Relaxed surfaces of Ta2C (P-3m1)

Miller indices refer to the conventional cell with roughly a = 3.1 Å, c = 4.9 Å. A slab's termination, or an adsorbate's site, needn't be the most stable one. Unless it was free, the lattice is the bulk crystal's, which may come from another functional.

A (0001) slab with Ta4 beyond the crystal's formula (CTa6), relaxed in r2SCAN:
7
Lattice="3.1103 0 0 -1.5551 2.6936 0 0 0 27.2905" pbc="T T F"
Ta 1.825 0.742 7.765
Ta -0.557 2.118 9.976
Ta 1.573 0.888 12.395
C 0 0 13.645
Ta -0.017 1.806 14.895
Ta 2.113 0.576 17.315
Ta -0.27 1.951 19.525
